Relaxed structures from a DFT study of gaseous GeF3(NH2); name: aminotrifluorogermane

They can include metastable forms and fragments. An ion may have rearranged or come apart. Learned potentials proposed many of the starting structures.

The neutral form of GeF3(NH2) (3 F, 1 Ge, 2 H and 1 N atoms, singlet), relaxed in ωB97X-D3(BJ):
7
pbc="F F F"
Ge -0.504 0.196 -0.304
F -1.095 -0.905 -1.469
F -0.324 1.735 -1.025
F -1.783 0.376 0.826
N 1.065 -0.366 0.333
H 1.553 0.273 0.944
H 1.089 -1.309 0.695

The cation of GeF3(NH2) (3 F, 1 Ge, 2 H and 1 N atoms, charge +1, doublet), relaxed in ωB97X-D3(BJ):
7
pbc="F F F"
Ge -0.752 0.264 -0.285
F -1.167 -0.944 -1.369
F -0.376 1.753 -0.957
F -1.671 0.318 1.116
N 0.988 -0.347 0.373
H 1.767 0.29 0.578
H 1.21 -1.335 0.544

The anion of GeF3(NH2) (3 F, 1 Ge, 2 H and 1 N atoms, charge -1, doublet), relaxed in ωB97X-D3(BJ):
7
pbc="F F F"
Ge -0.393 0.231 -0.729
F -0.863 -1.508 -1.212
F 0.107 2.024 -0.611
F -1.84 0.452 0.303
N 0.998 -0.336 0.368
H 1.212 0.358 1.073
H 0.778 -1.221 0.808
